Relaxed structures: Ti3GeN

One point defect at a time was put into Ti3GeN: Ti vacancy (15-fold site); Ge-on-Ti antisite (15-fold site); N interstitial. The perfect cell has 30 atoms. Its lattice was held, and the atoms relaxed.

Ti3GeN (Cmcm), relaxed in r2SCAN+rVV10:
{"group": "Cmcm", "cell": {"a": 3.165, "b": 10.412, "c": 8.054}, "sites": [["Ge", "4c", 0, 0.2537, 0.75], ["N", "4a", 0, 0, 0], ["Ti", "4c", 0, 0.049, 0.25], ["Ti", "8f", 0, 0.3727, 0.0476]]}

A neutral Ti vacancy (15-fold site) in Ti3GeN (Cmcm), 30-atom cell, relaxed in r2SCAN:
29
Lattice="4.7561 5.2241 0 -4.7561 5.2241 0 0 0 8.0667" pbc="T T T"
N 1.585 5.243 0.005
Ti -0.002 3.917 0.374
Ti 3.173 3.917 0.374
Ti -0.005 0.466 1.991
Ge 1.585 2.539 1.997
Ge -1.694 2.641 1.96
Ti -1.581 5.69 1.991
Ti 1.585 5.688 2.029
Ge 0.109 7.865 1.96
Ti -0.022 3.874 3.64
Ti 3.193 3.874 3.64
Ti -3.171 3.908 3.751
N 1.585 5.205 4.028
N -1.587 5.219 4.064
N 0.001 10.443 4.064
Ti -3.171 6.547 4.409
Ti 0.001 6.542 4.397
Ti 3.17 6.542 4.397
Ti 1.585 4.738 6.044
Ge 1.585 7.866 6.036
Ge 0.016 2.647 6.07
Ti -1.565 4.711 6.092
Ge -1.602 7.871 6.07
Ti -0.021 9.935 6.092
Ti -3.171 6.429 7.718
Ti 0.034 6.58 7.675
Ti 3.137 6.58 7.675
N -1.49 5.286 8.061
N 4.661 5.286 8.061

A neutral Ti vacancy (15-fold site) in Ti3GeN (Cmcm), 30-atom cell, relaxed in PBEsol:
29
Lattice="4.7155 5.1783 0 -4.7155 5.1783 0 0 0 8.0405" pbc="T T T"
N -1.493 5.224 -0.001
N 1.572 5.193 0.004
N 4.636 5.224 -0.001
Ti 0.001 3.885 0.361
Ti 3.143 3.885 0.361
Ge -1.686 2.636 1.948
Ge 0.114 7.814 1.948
Ti -0.014 0.464 1.982
Ge 1.572 2.529 1.993
Ti -1.558 5.642 1.982
Ti 1.572 5.628 2.022
Ti -0.022 3.845 3.641
Ti 3.165 3.845 3.641
Ti -3.144 3.875 3.751
N -1.572 5.177 4.046
N 1.572 5.158 4.016
N 0 10.355 4.046
Ti -3.144 6.488 4.381
Ti 0.004 6.484 4.371
Ti 3.139 6.484 4.371
Ge 0.014 2.609 6.048
Ti 1.572 4.703 6.024
Ge -1.586 7.787 6.048
Ge 1.572 7.789 6.024
Ti -1.552 4.68 6.073
Ti -0.02 9.858 6.073
Ti -3.144 6.371 7.702
Ti 0.036 6.518 7.661
Ti 3.108 6.518 7.661

A neutral Ti vacancy (15-fold site) in Ti3GeN (Cmcm), 30-atom cell, relaxed in r2SCAN+rVV10:
29
Lattice="4.7468 5.2058 0 -4.7468 5.2058 0 0 0 8.0536" pbc="T T T"
N 1.582 5.223 0.005
Ti -0.003 3.899 0.372
Ti 3.167 3.899 0.372
Ti -0.006 0.466 1.988
Ge 1.582 2.533 1.994
Ge -1.695 2.636 1.954
Ti -1.576 5.672 1.988
Ti 1.582 5.666 2.026
Ge 0.113 7.842 1.954
Ti -0.022 3.857 3.634
Ti 3.187 3.857 3.634
Ti -3.165 3.892 3.748
N 1.582 5.187 4.023
N -1.583 5.202 4.058
N 0.001 10.408 4.058
Ti -3.165 6.528 4.401
Ti 0.002 6.523 4.389
Ti 3.163 6.523 4.389
Ti 1.582 4.72 6.034
Ge 1.582 7.838 6.031
Ge 0.016 2.635 6.06
Ti -1.561 4.695 6.082
Ge -1.598 7.841 6.06
Ti -0.021 9.9 6.082
Ti -3.165 6.409 7.705
Ti 0.033 6.558 7.664
Ti 3.132 6.558 7.664
N -1.491 5.265 8.049
N 4.655 5.265 8.049

A neutral Ge-on-Ti antisite (15-fold site) in Ti3GeN (Cmcm), 30-atom cell, relaxed in r2SCAN:
30
Lattice="4.7561 5.2241 0 -4.7561 5.2241 0 0 0 8.0667" pbc="T T T"
N 1.57 5.309 0.012
Ge -3.186 3.681 0.437
Ti 0.023 3.969 0.373
Ti 3.117 3.969 0.373
Ti 0.001 0.457 1.994
Ge 1.57 2.553 2.012
Ti -1.617 5.681 1.994
Ge -1.51 2.56 2.068
Ti 1.57 5.763 2.062
Ge -0.107 7.784 2.068
Ti -3.186 3.862 3.675
Ti -0.007 3.889 3.681
Ti 3.147 3.889 3.681
N 1.57 5.223 4.031
N -1.619 5.188 4.064
N 0.003 10.412 4.064
Ti -3.186 6.53 4.415
Ti -0.069 6.532 4.413
Ti 3.209 6.532 4.413
Ge 1.57 7.814 5.873
Ge 0.046 2.678 6.085
Ti -1.621 4.688 6.12
Ti 1.57 4.816 6.05
Ge -1.662 7.902 6.085
Ti 0.005 9.912 6.12
Ti -3.186 6.423 7.722
Ti 0.044 6.694 7.698
Ti 3.096 6.694 7.698
N -1.377 5.368 8.046
N 4.517 5.368 8.046

A neutral Ge-on-Ti antisite (15-fold site) in Ti3GeN (Cmcm), 30-atom cell, relaxed in PBEsol:
30
Lattice="4.7155 5.1783 0 -4.7155 5.1783 0 0 0 8.0405" pbc="T T T"
N 1.557 5.26 0.015
Ge -3.159 3.695 0.38
Ti 0.019 3.932 0.363
Ti 3.094 3.932 0.363
Ti 0 0.448 1.994
Ge 1.557 2.544 2.009
Ti -1.602 5.626 1.994
Ge -1.511 2.546 2.056
Ti 1.557 5.688 2.056
Ge -0.091 7.725 2.056
Ti -3.159 3.833 3.677
Ti -0.01 3.856 3.681
Ti 3.123 3.856 3.681
N -1.605 5.144 4.05
N 1.557 5.174 4.028
N 0.003 10.322 4.05
Ti -3.159 6.47 4.395
Ti -0.06 6.47 4.389
Ti 3.173 6.47 4.389
Ge 1.557 7.737 5.866
Ti 1.557 4.771 6.037
Ge 0.038 2.641 6.063
Ti -1.607 4.662 6.093
Ge -1.64 7.819 6.063
Ti 0.005 9.84 6.093
Ti -3.159 6.381 7.705
Ti 0.047 6.63 7.686
Ti 3.066 6.63 7.686
N -1.383 5.311 8.026
N 4.496 5.311 8.026

A neutral Ge-on-Ti antisite (15-fold site) in Ti3GeN (Cmcm), 30-atom cell, relaxed in r2SCAN+rVV10:
30
Lattice="4.7468 5.2058 0 -4.7468 5.2058 0 0 0 8.0536" pbc="T T T"
N 1.567 5.288 0.013
Ge -3.18 3.676 0.426
Ti 0.021 3.95 0.372
Ti 3.113 3.95 0.372
Ti 0.002 0.458 1.992
Ge 1.567 2.547 2.01
Ti -1.615 5.664 1.992
Ge -1.512 2.553 2.063
Ti 1.567 5.739 2.058
Ge -0.101 7.759 2.063
Ti -3.18 3.847 3.67
Ti -0.008 3.871 3.675
Ti 3.141 3.871 3.675
N 1.567 5.204 4.026
N -1.615 5.17 4.058
N 0.002 10.376 4.058
Ti -3.18 6.511 4.408
Ti -0.068 6.511 4.406
Ti 3.201 6.511 4.406
Ge 1.567 7.786 5.866
Ti 1.567 4.795 6.042
Ge 0.043 2.666 6.075
Ti -1.618 4.673 6.11
Ge -1.656 7.872 6.075
Ti 0.005 9.879 6.11
Ti -3.18 6.408 7.71
Ti 0.044 6.672 7.686
Ti 3.09 6.672 7.686
N -1.377 5.348 8.035
N 4.511 5.348 8.035

A neutral N interstitial in Ti3GeN (Cmcm), 30-atom cell, relaxed in r2SCAN:
{"group": "Amm2", "cell": {"a": 8.067, "b": 9.512, "c": 10.448}, "sites": [["Ge", "2a", 0, 0, 0.044], ["Ge", "2b", 0.5, 0, 0.5943], ["Ge", "4d", 0, 0.1736, 0.5899], ["Ge", "4e", 0.5, 0.1614, 0.0963], ["N", "2a", 0, 0, 0.2192], ["N", "4c", 0.2598, 0, 0.3519], ["N", "8f", 0.2521, 0.1695, 0.8369], ["Ti", "2a", 0, 0, 0.4066], ["Ti", "2b", 0.5, 0, 0.2983], ["Ti", "4c", 0.2003, 0, 0.7089], ["Ti", "4c", 0.305, 0, 0.9596], ["Ti", "4d", 0, 0.1739, 0.8766], ["Ti", "4e", 0.5, 0.1694, 0.7856], ["Ti", "8f", 0.1925, 0.1542, 0.2137], ["Ti", "8f", 0.2992, 0.1698, 0.4697]]}

A neutral N interstitial in Ti3GeN (Cmcm), 30-atom cell, relaxed in PBEsol:
{"group": "Amm2", "cell": {"a": 8.04, "b": 9.431, "c": 10.357}, "sites": [["Ge", "2a", 0, 0, 0.0441], ["Ge", "2b", 0.5, 0, 0.5923], ["Ge", "4d", 0, 0.1742, 0.5912], ["Ge", "4e", 0.5, 0.1596, 0.0957], ["N", "2a", 0, 0, 0.2207], ["N", "4c", 0.2588, 0, 0.3527], ["N", "8f", 0.2519, 0.1697, 0.8361], ["Ti", "2a", 0, 0, 0.408], ["Ti", "2b", 0.5, 0, 0.3014], ["Ti", "4c", 0.2017, 0, 0.7087], ["Ti", "4c", 0.3037, 0, 0.9579], ["Ti", "4d", 0, 0.1738, 0.8752], ["Ti", "4e", 0.5, 0.1697, 0.7853], ["Ti", "8f", 0.1939, 0.1538, 0.2145], ["Ti", "8f", 0.2979, 0.1709, 0.4698]]}

A neutral N interstitial in Ti3GeN (Cmcm), 30-atom cell, relaxed in r2SCAN+rVV10:
{"group": "Amm2", "cell": {"a": 8.054, "b": 9.494, "c": 10.412}, "sites": [["Ge", "2a", 0, 0, 0.0437], ["Ge", "2b", 0.5, 0, 0.5943], ["Ge", "4d", 0, 0.1736, 0.5901], ["Ge", "4e", 0.5, 0.1615, 0.0962], ["N", "2a", 0, 0, 0.2193], ["N", "4c", 0.2597, 0, 0.3519], ["N", "8f", 0.252, 0.1695, 0.8369], ["Ti", "2a", 0, 0, 0.4069], ["Ti", "2b", 0.5, 0, 0.2982], ["Ti", "4c", 0.2003, 0, 0.7087], ["Ti", "4c", 0.305, 0, 0.9599], ["Ti", "4d", 0, 0.1741, 0.8766], ["Ti", "4e", 0.5, 0.1694, 0.7857], ["Ti", "8f", 0.1927, 0.1542, 0.2133], ["Ti", "8f", 0.2992, 0.1697, 0.47]]}
